Relaxed surfaces of GaN (Fm-3m)

Miller indices refer to the conventional cell with roughly a = 4.3 Å. A slab's termination, or an adsorbate's site, needn't be the most stable one. Unless it was free, the lattice is the bulk crystal's, which may come from another functional.

A (331) slab (30 Ga and 30 N atoms), relaxed in r2SCAN:
60
Lattice="2.9817 0 0 0 12.9967 0 0 0 28.4507" pbc="T T F"
N 0 1.682 6.746
Ga 1.491 2.672 7.102
Ga 1.491 6.296 7.298
N 0 7.327 7.355
Ga 0 12.973 7.611
N 1.491 4.468 7.854
N 0 10.988 8.018
Ga 0 9.032 8.244
N 1.491 0.231 8.977
Ga 0 4.453 9.216
Ga 1.491 11.276 9.301
N 1.491 8.919 9.546
Ga 0 0.903 10.147
N 0 2.805 10.106
Ga 1.491 7.26 10.501
N 1.491 5.345 10.603
N 0 11.424 10.873
Ga 1.491 2.99 11.324
Ga 0 9.586 11.425
N 1.491 0.976 11.823
N 0 7.615 11.768
Ga 0 5.448 12.233
Ga 1.491 11.983 12.17
N 0 3.462 12.797
N 1.491 9.867 12.814
Ga 0 1.322 13.224
Ga 1.491 7.879 13.368
N 1.491 5.842 13.675
N 0 12.311 13.724
Ga 1.491 3.762 14.225
Ga 0 10.261 14.225
N 0 8.21 14.726
N 1.491 1.682 14.776
Ga 1.491 12.642 15.083
Ga 0 6.203 15.227
N 1.491 10.654 15.636
N 0 4.063 15.653
Ga 0 2.077 16.217
Ga 1.491 8.538 16.281
N 1.491 6.549 16.627
N 0 12.906 16.682
Ga 0 10.936 17.025
Ga 1.491 4.535 17.127
N 0 9.097 17.577
N 1.491 2.179 17.848
Ga 1.491 0.264 17.95
N 0 4.72 18.344
Ga 0 6.622 18.304
N 1.491 11.603 18.905
Ga 1.491 9.245 19.15
Ga 0 3.071 19.234
N 1.491 7.294 19.474
Ga 0 11.489 20.207
N 0 9.533 20.433
N 1.491 3.056 20.596
Ga 0 7.548 20.84
N 0 0.198 21.096
Ga 1.491 1.228 21.153
Ga 1.491 4.852 21.349
N 0 5.842 21.705

A (331) slab (15 Ga and 15 N atoms), relaxed in r2SCAN with the first 12 atoms held:
30
Lattice="2.9817 0 0 1.4908 6.4984 0 0 0 27.967" pbc="T T F"
Ga 1.491 3.078 11.323
N 1.491 1.026 11.807
Ga 2.982 5.472 12.291
N 2.982 3.42 12.774
Ga 2.982 1.368 13.258
N 1.491 5.814 13.742
Ga 1.491 3.762 14.225
N 1.491 1.71 14.709
Ga 2.982 6.156 15.193
N 2.982 4.104 15.676
Ga 2.982 2.052 16.16
N 0 0 16.644
N 2.982 1.666 6.712
Ga 1.491 2.692 7.024
Ga 2.982 0.005 7.614
N 1.492 4.458 7.734
N 1.491 0.039 8.929
Ga 2.983 4.492 9.096
N 2.982 2.748 10.02
Ga 2.982 0.696 10.252
N 1.49 5.154 10.937
Ga 1.491 4.472 17.05
N 1.491 2.341 17.656
Ga 1.491 0.356 18.093
N 2.982 4.869 18.547
Ga 2.982 2.808 19.096
N 2.983 0.528 19.859
Ga 1.492 5.061 19.904
N 1.492 3.165 20.332
Ga 1.492 1.35 21.165

A (100) slab (7 Ga and 7 N atoms), relaxed in r2SCAN:
14
Lattice="2.9817 0 0 0 2.9817 0 0 0 26.5901" pbc="T T F"
Ga 0 0 7.018
N 1.491 1.491 6.965
N 0 0 9.083
Ga 1.491 1.491 9.069
Ga 0 0 11.188
N 1.491 1.491 11.186
N 0 0 13.295
Ga 1.491 1.491 13.295
Ga 0 0 15.402
N 1.491 1.491 15.404
N 0 0 17.507
Ga 1.491 1.491 17.521
Ga 0 0 19.572
N 1.491 1.491 19.625

A (311) slab (24 Ga and 24 N atoms), relaxed in r2SCAN with the first 22 atoms held:
48
Lattice="5.1644 0 0 1.7215 5.7094 0 0 0 29.1966" pbc="T T F"
Ga 4.304 1.817 11.42
Ga 5.164 4.671 11.42
N 0 0 12.056
N 0.861 2.855 12.056
Ga 1.721 1.038 12.691
Ga 2.582 3.893 12.691
N 3.443 2.076 13.327
N 4.304 4.931 13.327
Ga 4.304 0.26 13.963
Ga 5.164 3.114 13.963
N 0.861 1.298 14.598
N 1.721 4.152 14.598
Ga 2.582 2.336 15.234
Ga 3.443 5.19 15.234
N 3.443 0.519 15.87
N 4.304 3.374 15.87
Ga 5.164 1.557 16.505
Ga 6.025 4.412 16.505
N 1.721 2.595 17.141
N 2.582 5.45 17.141
Ga 2.582 0.779 17.777
Ga 3.443 3.633 17.777
N 5.568 2.852 6.769
Ga 1.149 1.316 7.607
Ga 1.688 3.973 7.561
N 3.149 5.127 7.825
Ga 4.302 3.523 8.028
N 2.779 2.238 8.334
Ga 3.658 0.663 9.056
N 5.745 4.454 9.211
N 5.389 1.382 9.533
Ga 2.712 5.389 10.12
Ga 1.773 2.567 10.155
N 2.656 0.746 10.805
N 3.337 3.664 10.861
N 4.41 1.786 18.336
N 5.091 4.703 18.392
Ga 5.973 2.883 19.041
Ga 5.035 0.061 19.077
N 2.358 4.068 19.663
N 2.001 0.996 19.986
Ga 4.089 4.787 20.14
N 4.967 3.212 20.862
Ga 3.444 1.927 21.169
N 4.598 0.323 21.372
Ga 0.894 1.477 21.635
Ga 1.433 4.134 21.59
N 2.178 2.598 22.428

A (210) slab (15 Ga and 15 N atoms), relaxed in r2SCAN:
30
Lattice="4.2167 0 0 -2.1084 4.7144 0 0 0 27.1404" pbc="T T F"
N 2.108 0.221 6.946
Ga 0 0.225 7.009
N 0 1.866 8.021
Ga 2.108 1.854 8.014
N 2.108 3.733 8.625
Ga 0 3.76 8.605
Ga 0 0.997 9.845
N 2.108 0.962 9.857
N 0 2.838 10.761
Ga 2.108 2.823 10.77
Ga 0 4.688 11.647
N 2.108 4.688 11.63
Ga 0 1.903 12.643
N 2.108 1.895 12.663
N 0 3.772 13.57
Ga 2.108 3.772 13.57
N 0 0.934 14.477
Ga 2.108 0.926 14.497
Ga 0 2.855 15.493
N 2.108 2.856 15.51
Ga 0 0.006 16.37
N 0 4.705 16.379
Ga 2.108 1.832 17.295
N 0 1.867 17.283
Ga 0 3.783 18.536
N 2.108 3.81 18.516
Ga 0 0.975 19.126
N 2.108 0.963 19.119
Ga 2.108 2.604 20.131
N 0 2.608 20.194
